Relaxed point defects in BaSr4O5 (C2/m)

Each is one defect in a periodic cell, named by the atoms that it adds and removes. Nearby atoms may have rearranged, and its site needn't be the most stable one. Unless it was free, the lattice is the bulk crystal's, which may come from another functional.

One O vacancy (Ba5O24Sr20, charge +2), relaxed in r2SCAN:
49
Lattice="1.6629 -5.5461 7.9113 -4.4853 3.6974 7.9124 -6.1482 -9.2434 0.0011" pbc="T T T"
O -1.796 -1.856 0.848
Sr -3.337 -3.677 1.62
O -4.942 -9.238 2.407
O -5.015 -5.552 2.44
Sr -6.731 -7.429 3.183
Sr -0.6 -1.847 3.213
O -2.246 -3.69 3.946
O -2.24 -0.001 3.964
Sr -3.895 -9.258 4.671
Sr -3.915 -5.528 4.724
Sr -3.885 -1.858 4.701
O -5.603 -11.108 5.455
O -5.62 -7.369 5.478
O -5.621 -3.714 5.483
Sr -7.334 -5.549 6.081
Sr -7.282 -9.239 6.304
Sr -1.114 -7.363 6.302
Sr -1.117 -3.718 6.278
O -2.732 -9.192 7.067
O -8.759 -7.361 7.113
O -2.728 -5.554 7.052
O -2.743 -1.906 7.079
Ba -4.523 -11.106 7.89
Ba -4.398 -7.469 7.852
Ba -10.613 -5.557 7.915
Ba -4.398 -3.639 7.87
Ba -4.512 0.016 7.902
O -6.276 -9.209 8.767
O -0.123 -3.698 8.772
O -6.279 -1.886 8.753
Sr -1.684 -5.549 9.521
Sr -1.674 -1.876 9.531
Sr -7.957 -7.552 9.588
Sr -7.956 -3.54 9.586
O -3.404 -7.368 10.35
O -3.391 -3.733 10.353
O -3.348 -0.002 10.355
Sr -5.057 -9.216 11.076
Sr -5.065 -1.865 11.105
Sr -4.964 -5.546 11.27
O -6.741 -11.106 11.847
O -6.711 -7.37 11.814
O -6.712 -3.736 11.802
Sr -8.42 -9.245 12.628
Sr -2.246 -3.705 12.615
O -3.937 -5.545 13.39
O -3.931 -1.852 13.365
Sr -5.628 -7.423 14.242
O -7.107 -9.281 15.014

One O vacancy (Ba5O24Sr20, charge +1, atomic moments summing to 0.2 μB), relaxed in r2SCAN:
49
Lattice="1.6629 -5.5461 7.9113 -4.4853 3.6974 7.9124 -6.1482 -9.2434 0.0011" pbc="T T T"
O -1.796 -1.856 0.852
Sr -3.343 -3.69 1.616
O -4.996 -9.243 2.433
O -5.014 -5.562 2.441
Sr -6.727 -7.42 3.189
Sr -0.586 -1.842 3.207
O -2.239 -3.694 3.946
O -2.245 -0.002 3.956
Sr -3.901 -9.256 4.685
Sr -3.909 -5.535 4.717
Sr -3.892 -1.859 4.703
O -5.605 -11.104 5.459
O -5.612 -7.38 5.468
O -5.612 -3.707 5.468
Sr -7.32 -5.55 6.162
Sr -7.283 -9.244 6.296
Sr -1.121 -7.379 6.299
Sr -1.125 -3.711 6.284
O -2.707 -9.222 7.058
O -8.814 -7.387 7.069
O -2.711 -5.551 7.056
O -2.713 -1.874 7.061
Ba -4.504 -11.102 7.899
Ba -4.426 -7.446 7.874
Ba -10.621 -5.554 7.914
Ba -4.425 -3.66 7.885
Ba -4.499 0.01 7.902
O -6.277 -9.226 8.766
O -0.127 -3.699 8.766
O -6.279 -1.87 8.765
Sr -1.683 -5.549 9.52
Sr -1.677 -1.864 9.53
Sr -7.907 -7.49 9.56
Sr -7.905 -3.605 9.561
O -3.381 -7.383 10.355
O -3.373 -3.714 10.355
O -3.351 0.005 10.354
Sr -5.055 -9.226 11.089
Sr -5.062 -1.861 11.111
Sr -4.998 -5.545 11.209
O -6.721 -7.39 11.845
O -6.722 -3.713 11.844
O -6.732 -11.099 11.855
Sr -8.408 -9.244 12.623
Sr -2.246 -3.701 12.617
O -3.94 -5.55 13.381
O -3.937 -1.85 13.368
Sr -5.625 -7.415 14.23
O -7.155 -9.258 14.983

One Ba vacancy (Ba4O25Sr20, charge -2), relaxed in r2SCAN:
49
Lattice="1.6629 -5.5461 7.9113 -4.4853 3.6974 7.9124 -6.1482 -9.2434 0.0011" pbc="T T T"
O -1.92 -1.949 0.912
Sr -3.391 -3.729 1.611
O -5.048 -5.583 2.455
O -4.962 -9.246 2.583
Sr -6.712 -7.46 3.147
Sr -0.552 -1.801 3.129
O -2.22 -0.008 3.937
O -2.246 -7.394 3.956
O -2.258 -3.702 3.969
Sr -3.872 -9.256 4.748
Sr -3.924 -5.563 4.714
Sr -3.879 -1.84 4.702
O -5.571 -3.691 5.441
O -5.601 -11.132 5.468
O -5.593 -7.392 5.458
Sr -7.245 -9.281 6.294
Sr -1.057 -7.321 6.349
Sr -7.362 -5.554 6.333
Sr -1.074 -3.748 6.327
O -8.71 -7.497 6.998
O -2.722 -1.833 7.047
O -2.698 -9.246 7.074
O -2.691 -5.548 7.057
Ba -4.493 -11.313 7.92
Ba -4.486 -7.429 7.917
Ba -4.487 -3.662 7.904
Ba -4.478 0.226 7.9
O -6.272 -1.841 8.748
O -6.25 -9.254 8.776
O -6.279 -5.545 8.768
O -0.261 -3.591 8.823
Sr -7.901 -7.344 9.497
Sr -1.607 -5.535 9.493
Sr -7.91 -3.768 9.473
Sr -1.724 -1.806 9.529
O -3.403 -7.396 10.38
O -3.375 -3.696 10.362
O -3.374 0.04 10.354
Sr -5.093 -9.254 11.118
Sr -5.046 -5.52 11.109
Sr -5.102 -1.839 11.075
O -6.751 -11.084 11.89
O -6.708 -7.385 11.851
Sr -8.417 -9.284 12.689
Sr -2.263 -3.633 12.674
O -4.008 -1.841 13.239
O -3.924 -5.51 13.368
Sr -5.582 -7.361 14.213
O -7.052 -9.142 14.91

One Ba vacancy (Ba4O25Sr20, charge -1, atomic moments summing to 0.9 μB), relaxed in r2SCAN:
49
Lattice="1.6629 -5.5461 7.9113 -4.4853 3.6974 7.9124 -6.1482 -9.2434 0.0011" pbc="T T T"
O -1.916 -1.952 0.912
Sr -3.4 -3.732 1.621
O -5.051 -5.584 2.454
O -4.958 -9.241 2.583
Sr -0.563 -1.809 3.135
Sr -6.727 -7.448 3.164
O -2.226 -0.013 3.94
O -2.245 -7.394 3.956
O -2.251 -3.698 3.967
Sr -3.919 -5.557 4.711
Sr -3.889 -1.846 4.707
Sr -3.869 -9.258 4.76
O -5.605 -11.13 5.463
O -5.595 -7.396 5.454
O -5.584 -3.698 5.45
Sr -7.235 -9.286 6.288
Sr -1.07 -7.331 6.347
Sr -7.351 -5.549 6.326
Sr -1.091 -3.743 6.325
O -8.71 -7.501 7.002
O -2.717 -1.827 7.05
O -2.699 -9.25 7.066
O -2.69 -5.552 7.059
Ba -4.484 -11.296 7.921
Ba -4.498 -7.423 7.923
Ba -4.473 -3.668 7.899
Ba -4.485 0.209 7.9
O -6.254 -9.261 8.772
O -6.281 -5.541 8.764
O -0.26 -3.588 8.819
O -6.27 -1.837 8.755
Sr -7.883 -7.348 9.498
Sr -1.62 -5.54 9.496
Sr -7.898 -3.757 9.475
Sr -1.734 -1.803 9.533
O -3.389 -7.391 10.372
O -3.374 -3.693 10.368
O -3.369 0.038 10.359
Sr -5.082 -9.246 11.115
Sr -5.052 -5.528 11.112
Sr -5.104 -1.835 11.064
O -6.747 -11.078 11.884
O -6.718 -7.39 11.854
Sr -8.407 -9.278 12.686
Sr -2.246 -3.643 12.66
O -4.012 -1.846 13.24
O -3.921 -5.509 13.37
Sr -5.574 -7.358 14.202
O -7.057 -9.139 14.91

One Sr vacancy (Ba5O25Sr19, charge -2), relaxed in r2SCAN:
49
Lattice="1.6629 -5.5461 7.9113 -4.4853 3.6974 7.9124 -6.1482 -9.2434 0.0011" pbc="T T T"
O -1.78 -1.867 0.8
Sr -3.333 -3.681 1.573
O -5.003 -5.547 2.403
O -5.036 -9.231 2.478
Sr -6.746 -7.437 3.29
Sr -0.58 -1.794 3.259
O -2.331 -0.002 3.723
O -2.218 -3.65 3.93
Sr -3.959 -9.255 4.725
Sr -3.872 -5.51 4.693
Sr -3.839 -1.796 4.726
O -5.446 -11.272 5.382
O -5.453 -7.212 5.386
O -5.589 -3.656 5.485
Sr -1.126 -7.39 6.281
Sr -7.302 -5.637 6.317
Sr -1.146 -3.613 6.279
O -2.694 -5.573 7.019
O -2.702 -9.233 7.05
O -8.984 -7.211 7.147
O -2.835 -2.035 7.119
Ba -4.616 -7.486 7.849
Ba -4.332 0.004 7.847
Ba -4.597 -11.024 7.871
Ba 1.61 -5.487 7.929
Ba -4.525 -3.764 7.916
O -0.168 -3.642 8.733
O -6.311 -5.603 8.792
O -6.269 -1.844 8.771
O -6.209 -9.247 9.044
Sr -7.85 -7.432 9.515
Sr -1.733 -5.553 9.461
Sr -7.862 -3.685 9.517
Sr -1.69 -1.838 9.483
O -3.367 -7.394 10.334
O -3.358 -0.024 10.344
O -3.377 -3.691 10.382
Sr -5.066 -5.567 11.119
Sr -5.035 -1.846 11.101
Sr -5.02 -9.257 11.157
O -6.709 -3.706 11.839
O -6.707 -11.154 11.906
O -6.714 -7.372 11.905
Sr -8.355 -9.283 12.607
Sr -2.187 -3.747 12.639
O -3.932 -5.558 13.369
O -3.948 -1.873 13.361
Sr -5.614 -7.397 14.234
O -7.156 -9.231 14.987

One Sr vacancy (Ba5O25Sr19, charge -1, atomic moments summing to 0.9 μB), relaxed in r2SCAN:
49
Lattice="1.6629 -5.5461 7.9113 -4.4853 3.6974 7.9124 -6.1482 -9.2434 0.0011" pbc="T T T"
O -1.774 -1.868 0.806
Sr -3.339 -3.681 1.58
O -5.011 -5.549 2.405
O -5.032 -9.24 2.475
Sr -6.735 -7.442 3.291
Sr -0.585 -1.793 3.253
O -2.345 -0.003 3.735
O -2.214 -3.655 3.935
Sr -3.948 -9.249 4.723
Sr -3.867 -5.511 4.689
Sr -3.856 -1.803 4.707
O -5.453 -11.283 5.382
O -5.459 -7.204 5.39
O -5.591 -3.663 5.486
Sr -1.127 -7.395 6.28
Sr -7.289 -5.605 6.307
Sr -1.129 -3.645 6.257
O -2.693 -5.569 7.028
O -2.702 -9.236 7.051
O -2.837 -2.045 7.125
O -8.991 -7.201 7.155
Ba -4.601 -7.485 7.846
Ba -4.579 -11.023 7.867
Ba 1.61 -5.478 7.931
Ba -4.531 -3.763 7.918
Ba -4.385 0.005 7.87
O -0.158 -3.661 8.733
O -6.301 -5.583 8.775
O -6.265 -1.838 8.769
O -6.215 -9.252 9.05
Sr -7.842 -7.425 9.541
Sr -1.735 -5.566 9.459
Sr -7.872 -3.677 9.521
Sr -1.686 -1.844 9.512
O -3.368 -7.393 10.336
O -3.345 -0.021 10.338
O -3.374 -3.693 10.367
Sr -5.065 -5.566 11.125
Sr -5.036 -1.848 11.099
Sr -5.016 -9.252 11.155
O -6.708 -3.702 11.837
O -6.704 -11.156 11.903
O -6.717 -7.371 11.894
Sr -8.349 -9.287 12.61
Sr -2.207 -3.737 12.619
O -3.922 -5.553 13.368
O -3.949 -1.874 13.364
Sr -5.615 -7.39 14.228
O -7.157 -9.23 14.984

One interstitial O atom (Ba5O26Sr20, charge -2), loosely relaxed in r2SCAN:
51
Lattice="1.6629 -5.5461 7.9113 -4.4853 3.6974 7.9124 -6.1482 -9.2434 0.0011" pbc="T T T"
Ba -6.118 -9.235 0.04
Sr -3.37 -3.695 1.609
O -5.065 -5.451 2.448
O -4.958 -8.812 2.632
Sr -6.729 -7.354 3.238
Sr -0.593 -1.873 3.194
O -2.249 -0.014 3.903
O -2.273 -3.715 3.963
Sr -3.909 -9.218 4.722
Sr -3.919 -5.564 4.695
Sr -3.906 -1.817 4.701
O -5.58 -3.66 5.442
O -5.582 -11.117 5.453
O -5.575 -7.36 5.523
Sr -7.266 -9.242 6.266
Sr -1.148 -7.397 6.31
Sr -7.257 -5.539 6.291
Sr -1.112 -3.727 6.283
O -8.73 -7.395 6.701
O -2.758 -5.495 6.998
O -2.634 -1.877 7.015
O -2.743 -9.292 7.058
Ba -4.492 -11.152 7.912
Ba -4.448 -7.383 7.921
Ba -4.494 -3.647 7.901
Ba -4.453 0.001 7.922
O -0.46 -7.396 8.644
O -6.249 -9.259 8.728
O -6.254 -5.52 8.757
O -0.158 -3.72 8.79
O -6.299 -1.823 8.781
O -3.853 1.841 9.227
Sr -7.786 -7.4 9.537
Sr -1.718 -5.546 9.519
Sr -7.832 -3.666 9.539
Sr -1.671 -1.865 9.516
O -3.411 -3.776 10.316
O -3.417 -7.393 10.401
O -3.269 -0.431 10.542
Sr -5.071 -9.23 11.123
Sr -5.065 -5.546 11.113
Sr -5.064 -1.881 11.128
O -6.693 -11.047 11.859
O -6.737 -7.39 11.892
O -6.716 -3.708 11.881
Sr -8.39 -9.288 12.645
Sr -2.256 -3.685 12.589
O -3.965 -5.532 13.342
O -3.983 -1.905 13.406
Sr -5.61 -7.373 14.21
O -7.101 -9.216 14.983

One interstitial O atom (Ba5O26Sr20, charge -1, atomic moments summing to 0.9 μB), loosely relaxed in r2SCAN:
51
Lattice="1.6629 -5.5461 7.9113 -4.4853 3.6974 7.9124 -6.1482 -9.2434 0.0011" pbc="T T T"
Sr -3.386 -3.692 1.597
O -5.052 -5.452 2.438
O -5.011 -8.795 2.484
Sr -6.744 -7.335 3.219
Sr -0.78 -1.843 3.341
O -2.298 0.034 3.94
O -2.252 -7.401 3.955
O -2.285 -3.733 3.959
Sr -3.94 -9.246 4.629
Sr -3.928 -5.543 4.691
Sr -3.956 -1.828 4.734
O -5.607 -3.66 5.446
O -5.622 -11.101 5.452
O -5.594 -7.374 5.481
Sr -7.275 -9.221 6.293
Sr -1.127 -7.401 6.304
Sr -7.276 -5.518 6.271
Sr -1.112 -3.746 6.32
O -8.766 -7.372 6.855
O -2.734 -9.263 7.015
O -2.74 -5.525 7.012
O -2.661 -1.846 7.011
Ba -4.474 -11.157 7.885
Ba -4.426 -7.402 7.872
Ba -4.478 -3.645 7.901
Ba -4.46 0.028 7.949
Ba -10.575 -5.676 8.043
O -6.237 -9.284 8.717
O -0.348 -7.389 8.681
O -6.224 -5.48 8.72
O -0.129 -3.744 8.735
O -6.29 -1.799 8.747
Sr -7.596 -7.377 9.476
Sr -1.718 -5.539 9.513
Sr -7.822 -3.647 9.499
Sr -1.647 -1.903 9.489
O -3.671 1.652 9.684
O -3.384 -3.749 10.342
O -3.402 -7.372 10.378
O -3.333 -0.44 10.394
Sr -5.041 -9.238 11.102
Sr -5.05 -5.519 11.112
Sr -5.099 -1.905 11.132
O -6.729 -11.036 11.842
O -6.714 -7.388 11.848
Sr -8.42 -9.251 12.597
Sr -2.248 -3.662 12.623
O -3.958 -5.537 13.358
O -3.963 -1.859 13.401
Sr -5.636 -7.369 14.194
O -7.169 -9.244 14.933

One interstitial Ba atom (Ba6O25Sr20, charge +2), loosely relaxed in r2SCAN:
51
Lattice="1.6629 -5.5461 7.9113 -4.4853 3.6974 7.9124 -6.1482 -9.2434 0.0011" pbc="T T T"
O -1.864 -1.898 0.915
Sr -3.366 -3.622 1.613
O -5.09 -9.307 2.477
O -5.023 -5.516 2.533
Sr -6.722 -7.496 3.084
Sr -0.598 -1.872 3.206
O -2.239 -0.005 3.904
O -2.233 -7.374 4.045
O -2.258 -3.699 3.952
Sr -3.927 -9.291 4.729
Sr -3.91 -1.803 4.723
Sr -3.808 -5.474 4.808
O -5.556 -7.418 5.38
O -5.554 -3.701 5.424
O -5.601 -11.125 5.473
Sr -7.058 -5.578 5.664
Sr -1.221 -3.604 6.237
Sr -7.26 -9.257 6.251
Sr -1.214 -7.491 6.261
O -8.83 -7.447 6.82
O -2.713 -1.82 7.026
O -2.728 -9.26 7.062
O -2.617 -5.535 7.086
Ba 0.964 -5.577 7.808
Ba -4.467 -11.109 7.912
Ba -4.5 -7.383 7.88
Ba -4.502 -3.666 7.926
Ba -4.444 0.049 7.899
Ba -8.353 -5.594 8.264
O -6.229 -9.275 8.736
O -0.191 -3.667 8.776
O -6.231 -1.772 8.794
O -6.062 -5.538 8.941
Sr -1.711 -1.925 9.483
Sr -1.849 -5.544 9.585
Sr -7.68 -7.859 9.939
Sr -7.701 -3.262 9.873
O -3.388 -3.693 10.348
O -3.376 -7.379 10.36
O -3.355 -0.047 10.408
Sr -4.924 -9.204 11.037
Sr -4.98 -1.797 11.128
Sr -5.051 -5.538 11.171
O -6.744 -11.053 11.703
O -6.662 -7.439 11.981
Sr -2.261 -3.71 12.584
Sr -8.421 -9.31 12.734
O -3.957 -1.86 13.309
O -3.93 -5.53 13.413
Sr -5.587 -7.384 14.237
O -7.176 -9.186 14.875

One interstitial Ba atom (Ba6O25Sr20, charge +1, atomic moments summing to 0.5 μB), relaxed in r2SCAN:
51
Lattice="1.6629 -5.5461 7.9113 -4.4853 3.6974 7.9124 -6.1482 -9.2434 0.0011" pbc="T T T"
O -1.878 -1.884 0.925
Sr -3.373 -3.609 1.626
O -5.012 -9.477 2.597
O -4.996 -5.438 2.577
Sr -6.654 -7.524 3.017
Sr -0.594 -1.888 3.208
O -2.221 -0.008 3.903
O -2.258 -3.705 3.971
O -2.233 -7.371 4.067
Sr -3.912 -1.8 4.71
Sr -3.92 -9.311 4.775
Sr -3.823 -5.476 4.828
O -5.554 -7.425 5.361
O -5.536 -3.695 5.434
O -5.618 -11.152 5.495
Sr -7.082 -5.583 5.686
Sr -7.248 -9.257 6.264
Sr -1.202 -7.477 6.284
Sr -1.228 -3.6 6.262
O -8.814 -7.425 6.832
O -2.74 -1.799 7.007
O -2.696 -9.276 7.098
O -2.646 -5.545 7.094
Ba 0.97 -5.544 7.814
Ba -4.429 -11.211 7.922
Ba -4.517 -7.411 7.874
Ba -4.523 -3.661 7.938
Ba -4.447 0.089 7.905
Ba -8.401 -5.498 8.285
O -6.222 -9.293 8.757
O -0.315 -3.681 8.752
O -6.238 -1.766 8.798
O -6.066 -5.545 8.938
Sr -1.713 -1.899 9.477
Sr -1.862 -5.536 9.589
Sr -7.71 -7.802 9.891
Sr -7.723 -3.234 9.906
O -3.395 -7.38 10.358
O -3.406 -3.683 10.359
O -3.362 -0.059 10.381
Sr -4.951 -9.213 11.052
Sr -4.993 -1.794 11.126
Sr -5.057 -5.528 11.168
O -6.731 -11.089 11.686
O -6.658 -7.414 11.94
Sr -2.238 -3.703 12.581
Sr -8.422 -9.308 12.687
O -3.959 -1.849 13.293
O -3.917 -5.52 13.404
Sr -5.561 -7.386 14.203
O -7.074 -9.202 14.669

One interstitial Sr atom (Ba5O25Sr21, charge +2), relaxed in r2SCAN:
51
Lattice="1.6629 -5.5461 7.9113 -4.4853 3.6974 7.9124 -6.1482 -9.2434 0.0011" pbc="T T T"
O -1.86 -1.884 0.906
Sr -3.366 -3.624 1.609
O -5.037 -9.294 2.379
O -5.007 -5.519 2.503
Sr -6.707 -7.479 3.089
Sr -0.589 -1.865 3.205
O -2.225 0.005 3.928
O -2.231 -7.37 4.019
O -2.251 -3.686 3.95
Sr -3.928 -9.276 4.706
Sr -3.913 -1.804 4.72
Sr -3.823 -5.485 4.781
O -5.571 -7.418 5.376
O -5.557 -3.704 5.425
O -5.597 -11.105 5.465
Sr -7.083 -5.573 5.769
Sr -1.211 -3.612 6.248
Sr -7.271 -9.251 6.273
Sr -1.217 -7.473 6.263
O -8.8 -7.371 6.935
O -2.735 -9.268 7.038
O -2.722 -1.824 7.037
O -2.649 -5.529 7.08
Ba 1.049 -5.578 7.826
Ba -4.463 -11.119 7.903
Ba -4.505 -7.385 7.877
Ba -4.514 -3.673 7.925
Ba -4.444 0.041 7.913
Sr -8.368 -5.571 8.272
O -6.229 -9.288 8.753
O -0.189 -3.678 8.769
O -6.237 -1.772 8.79
O -6.188 -5.548 8.902
Sr -1.705 -1.916 9.505
Sr -1.829 -5.547 9.584
Sr -7.71 -3.318 9.815
Sr -7.703 -7.786 9.861
O -3.391 -7.378 10.354
O -3.39 -3.704 10.36
O -3.335 -0.035 10.414
Sr -4.95 -9.225 11.048
Sr -4.982 -1.795 11.126
Sr -5.06 -5.543 11.158
O -6.719 -11.09 11.746
O -6.687 -7.451 11.957
Sr -2.249 -3.712 12.606
Sr -8.399 -9.307 12.724
O -3.953 -1.857 13.322
O -3.938 -5.531 13.414
Sr -5.589 -7.4 14.227
O -7.141 -9.263 14.932

O in place of one Ba atom (Ba4O26Sr20, charge -2), loosely relaxed in r2SCAN:
50
Lattice="1.6629 -5.5461 7.9113 -4.4853 3.6974 7.9124 -6.1482 -9.2434 0.0011" pbc="T T T"
O -1.907 -2.039 0.907
Sr -3.37 -3.783 1.602
O -5.028 -5.63 2.435
O -4.893 -9.298 2.593
Sr -6.665 -7.514 3.101
Sr -0.512 -1.823 3.103
O -2.193 -0.036 3.904
O -2.228 -3.736 3.981
Sr -3.828 -9.287 4.741
Sr -3.898 -5.598 4.693
Sr -3.849 -1.872 4.692
O -5.566 -7.424 5.426
O -5.532 -3.726 5.418
O -5.582 -11.168 5.469
Sr -7.219 -9.306 6.27
Sr -1.016 -7.344 6.339
Sr -7.338 -5.58 6.296
Sr -1.017 -3.803 6.303
O -8.682 -7.517 6.979
O -2.699 -1.841 7.034
O -2.684 -9.302 7.075
O -2.654 -5.58 7.055
Ba -4.455 -11.308 7.899
Ba -4.463 -7.463 7.897
Ba -4.444 -3.681 7.887
Ba -4.46 0.216 7.868
O 0.554 -4.474 8.492
O -6.241 -5.571 8.737
O -6.247 -1.88 8.727
O -6.24 -9.267 8.77
O -0.431 -3.42 8.873
Sr -7.896 -3.811 9.431
Sr -7.87 -7.343 9.484
Sr -1.563 -5.606 9.465
Sr -1.799 -1.708 9.56
O -3.351 -7.409 10.348
O -3.361 -3.709 10.34
O -3.356 0.038 10.343
Sr -5.062 -9.274 11.103
Sr -5.014 -5.544 11.09
Sr -5.098 -1.869 11.051
O -6.668 -7.415 11.836
O -6.734 -11.081 11.856
O -6.701 -3.726 11.863
Sr -2.22 -3.653 12.627
Sr -8.396 -9.315 12.715
O -3.976 -1.897 13.18
O -3.888 -5.527 13.342
Sr -5.534 -7.384 14.191
O -7.004 -9.156 14.879

O in place of one Ba atom (Ba4O26Sr20, charge -4), loosely relaxed in r2SCAN:
50
Lattice="1.6629 -5.5461 7.9113 -4.4853 3.6974 7.9124 -6.1482 -9.2434 0.0011" pbc="T T T"
Sr -3.521 -3.858 1.615
O -1.924 -2.309 1.751
O -5.09 -5.618 2.507
O -4.961 -9.26 2.611
Sr -6.749 -7.469 3.19
Sr -0.454 -1.856 3.418
O -2.173 0.014 4.043
O -2.253 -3.866 4.265
Sr -3.943 -5.555 4.741
Sr -3.777 -1.844 4.676
Sr -3.873 -9.242 4.752
O -5.586 -3.679 5.425
O -5.582 -7.424 5.479
O -5.467 -11.11 5.597
Sr -1.216 -7.383 6.045
Sr -7.336 -5.522 6.328
Sr -7.294 -9.29 6.374
Sr -0.808 -4.123 6.418
O -8.63 -7.413 7.046
O -2.831 -5.614 7.035
O -2.655 -9.222 7.073
O -2.731 -1.765 7.078
O 0.126 -6.219 7.455
Ba -4.386 -3.583 7.85
Ba -4.499 -7.423 7.921
Ba -4.708 0.778 7.913
Ba -4.5 -11.35 7.958
O -6.248 -5.513 8.728
O -6.378 -1.878 8.657
O -6.246 -9.258 8.807
O -0.238 -3.5 8.953
Sr -1.281 -5.742 9.31
Sr -7.908 -3.79 9.444
Sr -7.889 -7.316 9.476
Sr -1.799 -1.775 9.497
O -3.436 -3.649 10.314
O -3.316 0.183 10.264
O -3.444 -7.47 10.376
Sr -5.144 -1.664 10.876
Sr -4.973 -5.517 11.01
Sr -5.093 -9.247 11.117
O -6.782 -3.686 11.71
O -6.683 -7.332 11.824
O -6.7 -11.063 11.906
Sr -8.319 -9.234 12.625
Sr -2.312 -3.566 12.598
O -3.832 -1.663 12.774
O -3.953 -5.472 13.292
Sr -5.511 -7.349 14.195
O -7.044 -9.121 14.867

O in place of one Ba atom (Ba4O26Sr20, charge -1, atomic moments summing to 0.9 μB), loosely relaxed in r2SCAN:
50
Lattice="1.6629 -5.5461 7.9113 -4.4853 3.6974 7.9124 -6.1482 -9.2434 0.0011" pbc="T T T"
O -1.92 -2.042 0.896
Sr -3.379 -3.789 1.614
O -5.041 -5.625 2.442
O -4.941 -9.264 2.58
Sr -0.537 -1.829 3.098
Sr -6.652 -7.476 3.203
O -2.201 -0.024 3.904
O -2.225 -3.728 3.96
Sr -3.822 -9.282 4.741
Sr -3.891 -5.596 4.704
Sr -3.862 -1.862 4.696
O -5.557 -7.426 5.438
O -5.538 -3.714 5.417
O -5.582 -11.161 5.452
Sr -1.079 -3.771 6.217
Sr -7.214 -9.308 6.276
Sr -1.036 -7.353 6.349
Sr -7.338 -5.574 6.314
O -8.683 -7.519 6.983
O -2.688 -9.29 7.051
O -2.65 -5.568 7.059
O -2.658 -1.873 7.058
Ba -4.414 -11.275 7.875
Ba -4.472 -7.445 7.906
Ba -4.453 -3.695 7.889
Ba -4.459 0.21 7.875
O 0.571 -4.515 8.444
O -6.25 -5.568 8.745
O -6.242 -9.282 8.764
O -0.368 -3.505 8.831
O -6.246 -1.878 8.751
Sr -7.888 -3.787 9.431
Sr -7.854 -7.359 9.474
Sr -1.608 -5.647 9.482
Sr -1.792 -1.72 9.564
O -3.346 -7.406 10.356
O -3.339 -3.697 10.351
O -3.351 0.019 10.352
Sr -5.099 -1.881 11.035
Sr -5.063 -9.269 11.095
Sr -5.03 -5.538 11.086
O -6.719 -11.109 11.835
O -6.684 -7.41 11.836
O -6.702 -3.723 11.864
Sr -2.203 -3.678 12.65
Sr -8.373 -9.288 12.702
O -3.991 -1.862 13.214
O -3.886 -5.535 13.344
Sr -5.523 -7.38 14.183
O -7 -9.144 14.879

O in place of one Ba atom (Ba4O26Sr20, charge -3, atomic moments summing to 0.9 μB), loosely relaxed in r2SCAN:
50
Lattice="1.6629 -5.5461 7.9113 -4.4853 3.6974 7.9124 -6.1482 -9.2434 0.0011" pbc="T T T"
O -1.938 -2.125 1.348
Sr -3.462 -3.801 1.641
O -5.067 -5.602 2.487
O -4.952 -9.249 2.619
Sr -6.723 -7.452 3.176
Sr -0.53 -1.837 3.26
O -2.209 0.015 3.967
O -2.275 -3.771 4.073
Sr -3.939 -5.556 4.732
Sr -3.837 -1.816 4.699
Sr -3.87 -9.258 4.757
O -5.573 -3.681 5.438
O -5.55 -11.137 5.527
O -5.57 -7.409 5.471
Sr -1.15 -7.373 6.188
Sr -7.256 -9.306 6.322
Sr -7.341 -5.542 6.333
Sr -0.945 -3.914 6.38
O -8.626 -7.477 7.014
O -2.748 -5.572 7.033
O -2.683 -9.234 7.079
O -2.713 -1.814 7.058
O 0.427 -6.206 7.497
Ba -4.486 -11.325 7.938
Ba -4.485 -7.415 7.928
Ba -4.432 -3.615 7.883
Ba -4.571 0.495 7.878
O -6.322 -1.858 8.704
O -6.242 -9.243 8.793
O -6.263 -5.525 8.756
O -0.249 -3.488 8.909
Sr -1.422 -5.583 9.364
Sr -7.902 -7.325 9.486
Sr -7.917 -3.785 9.467
Sr -1.767 -1.77 9.517
O -3.391 -3.677 10.342
O -3.36 0.105 10.306
O -3.431 -7.441 10.391
Sr -5 -5.525 11.05
Sr -5.123 -1.777 10.962
Sr -5.102 -9.254 11.122
O -6.7 -7.367 11.842
O -6.741 -3.69 11.802
O -6.742 -11.068 11.91
Sr -8.382 -9.262 12.664
Sr -2.294 -3.589 12.66
O -3.961 -1.743 12.99
O -3.943 -5.508 13.32
Sr -5.551 -7.352 14.215
O -7.04 -9.129 14.889

O in place of one Sr atom (Ba5O26Sr19, charge -2), loosely relaxed in r2SCAN:
50
Lattice="1.6629 -5.5461 7.9113 -4.4853 3.6974 7.9124 -6.1482 -9.2434 0.0011" pbc="T T T"
O -1.789 -1.866 0.763
Sr -3.335 -3.675 1.541
O -5.033 -9.244 2.429
O -5.008 -5.533 2.375
Sr -6.754 -7.427 3.249
Sr -0.584 -1.794 3.212
O -2.332 0.002 3.682
O -2.221 -3.644 3.885
Sr -3.976 -9.262 4.689
Sr -3.847 -5.514 4.665
Sr -3.829 -1.782 4.698
O -5.446 -11.292 5.322
O -5.45 -7.19 5.326
O -5.596 -3.663 5.486
Sr -1.121 -7.393 6.245
Sr -1.157 -3.601 6.233
Sr -7.318 -5.662 6.297
O -2.719 -9.231 7.015
O -2.719 -5.604 6.993
O -2.907 -2.091 7.04
O -9.071 -7.157 7.058
Ba -4.607 -11.018 7.814
Ba -4.618 -7.484 7.797
Ba -4.295 0.008 7.788
O -6.808 -9.231 7.941
Ba 1.57 -5.462 7.892
Ba -4.555 -3.782 7.891
O -0.196 -3.615 8.689
O -6.283 -1.839 8.737
O -6.338 -5.626 8.76
O -6.124 -9.248 9.258
Sr -1.744 -5.551 9.427
Sr -1.725 -1.849 9.421
Sr -7.888 -7.414 9.46
Sr -7.882 -3.679 9.481
O -3.375 -7.397 10.313
O -3.378 -3.673 10.331
O -3.352 -0.023 10.297
Sr -5.08 -5.576 11.085
Sr -5.043 -1.834 11.06
Sr -4.949 -9.256 11.237
O -6.714 -3.707 11.797
O -6.695 -11.15 11.88
O -6.71 -7.368 11.882
Sr -8.347 -9.285 12.558
Sr -2.204 -3.728 12.591
O -3.943 -5.555 13.328
O -3.972 -1.865 13.315
Sr -5.616 -7.385 14.218
O -7.182 -9.204 14.961
